Relaxed point defects in BaCa4Te5 (R-3m)

Each is one defect in a periodic cell, named by the atoms that it adds and removes. Nearby atoms may have rearranged, and its site needn't be the most stable one. Unless it was free, the lattice is the bulk crystal's, which may come from another functional.

One Te vacancy (Ba7Ca28Te34, charge +2), relaxed in r2SCAN+rVV10:
69
Lattice="-9.1555 -7.9289 0 2.2889 -11.8933 0 0 -2.643 18.7602" pbc="T T T"
Ba -6.88 -11.896 0.005
Ba -2.283 -11.895 -0.001
Ba 0 -7.951 0
Ba -2.287 -3.972 0.002
Te -6.889 -14.549 2.203
Te -2.29 -14.54 2.209
Te -4.578 -10.577 2.189
Te 0.025 -10.593 2.204
Te -6.862 -6.579 2.202
Te -2.28 -6.618 2.209
Te -0.002 -2.636 2.211
Ca -4.612 -13.239 3.915
Ca -2.253 -9.274 3.915
Ca -6.865 -9.208 3.914
Ca -6.867 -17.181 3.969
Ca 0.008 -13.231 3.958
Ca -4.566 -5.275 3.954
Ca -0.016 -5.286 3.955
Te -2.366 -11.946 5.726
Te -6.871 -11.802 5.726
Te -4.494 -7.969 5.728
Te -2.287 -3.967 5.792
Te -6.867 -19.769 5.858
Te -4.623 -15.891 5.854
Te 0.05 -7.958 5.857
Ca -4.381 -18.615 7.429
Ca -6.865 -14.308 7.427
Ca -0.201 -10.688 7.429
Ca -2.292 -14.557 7.567
Ca -4.579 -10.572 7.576
Ca -2.269 -6.605 7.568
Ca -0.015 -2.632 7.565
Te -2.33 -17.183 9.383
Te -4.597 -13.256 9.377
Te 0.023 -13.178 9.383
Te -2.245 -9.253 9.38
Te -6.892 -9.214 9.375
Te 0.029 -5.327 9.384
Ca -6.847 -11.907 11.196
Ca -2.281 -11.878 11.193
Ca -4.595 -7.941 11.193
Ca -2.285 -3.969 11.185
Ca -6.865 -20.056 11.332
Ca -4.373 -15.745 11.332
Ca -0.193 -7.817 11.333
Te -4.622 -18.475 12.903
Te -6.859 -14.594 12.905
Te 0.05 -10.547 12.905
Te -2.208 -14.487 13.033
Te -4.574 -10.575 12.969
Te -2.37 -6.571 13.033
Te 0.011 -2.737 13.035
Ca -6.863 -17.179 14.791
Ca -2.32 -17.16 14.847
Ca -4.577 -13.2 14.803
Ca 0.04 -13.199 14.846
Ca -6.847 -9.255 14.806
Ca -2.296 -9.265 14.807
Ca 0.006 -5.331 14.847
Te -6.841 -19.811 16.554
Te 0.009 -15.863 16.575
Te -4.594 -15.838 16.553
Te -6.857 -11.907 16.551
Te -2.279 -11.891 16.55
Te -0.001 -7.958 16.559
Te -4.585 -7.925 16.554
Ba -4.574 -18.483 18.758
Ba -9.138 -10.573 18.752
Ba -4.574 -10.57 18.756

One Te vacancy (Ba7Ca28Te34, charge +1, atomic moments summing to 0.2 μB), loosely relaxed in r2SCAN+rVV10:
69
Lattice="-9.1555 -7.9289 0 2.2889 -11.8933 0 0 -2.643 18.7602" pbc="T T T"
Ba -6.871 -19.78 0.021
Ba -4.608 -15.866 0.02
Ba -6.87 -11.872 0.01
Ba -2.292 -11.891 0.009
Ba -4.57 -7.923 0.008
Ba 0.031 -7.94 0.017
Te -6.87 -14.524 2.195
Te -2.301 -14.541 2.187
Te -4.576 -10.563 2.2
Te -0.007 -10.563 2.2
Te -6.865 -6.599 2.198
Te -2.275 -6.602 2.181
Te -0.003 -2.619 2.186
Ca -6.87 -17.17 3.989
Ca -4.577 -13.202 3.987
Ca 0 -13.209 3.988
Ca -6.865 -9.243 3.988
Ca -2.294 -9.242 3.99
Ca -4.578 -5.28 3.99
Ca -0.003 -5.275 3.988
Te -6.866 -19.813 5.776
Te -4.582 -15.844 5.773
Te -6.866 -11.885 5.771
Te -2.288 -11.888 5.772
Te -4.579 -7.919 5.776
Te -0.001 -7.923 5.775
Te -2.291 -3.955 5.775
Ca -4.579 -18.484 7.566
Ca -6.871 -14.524 7.569
Ca -2.292 -14.528 7.57
Ca -4.577 -10.564 7.569
Ca -0.002 -10.569 7.568
Ca -2.287 -6.6 7.571
Ca 0.004 -2.633 7.568
Te -6.875 -17.17 9.372
Te -2.292 -17.171 9.377
Te -4.579 -13.206 9.372
Te 0.005 -13.213 9.374
Te -6.863 -9.23 9.374
Te -2.285 -9.243 9.379
Te 0 -5.272 9.382
Ca -4.593 -15.856 11.144
Ca -6.867 -11.863 11.146
Ca -2.273 -11.889 11.144
Ca -6.866 -19.811 11.16
Ca -4.571 -7.909 11.16
Ca -0.01 -7.918 11.161
Ca -2.286 -3.965 11.159
Te -2.317 -14.544 12.95
Te -4.603 -18.505 13.018
Te -6.87 -14.492 12.954
Te -4.545 -10.573 12.957
Te 0.027 -10.577 13.019
Te -2.289 -6.598 12.987
Te -0.002 -2.6 13.019
Ca -6.868 -17.06 14.701
Ca -0.096 -13.257 14.702
Ca -6.774 -9.291 14.704
Ca -2.286 -17.17 14.778
Ca -4.579 -13.203 14.776
Ca -2.282 -9.238 14.779
Ca -0.003 -5.273 14.777
Te -4.605 -15.878 16.559
Te 0.024 -15.809 16.558
Te -2.255 -11.89 16.558
Te -6.883 -11.846 16.559
Te 0.026 -7.954 16.561
Te -4.613 -7.916 16.561
Ba -2.282 -6.592 18.751
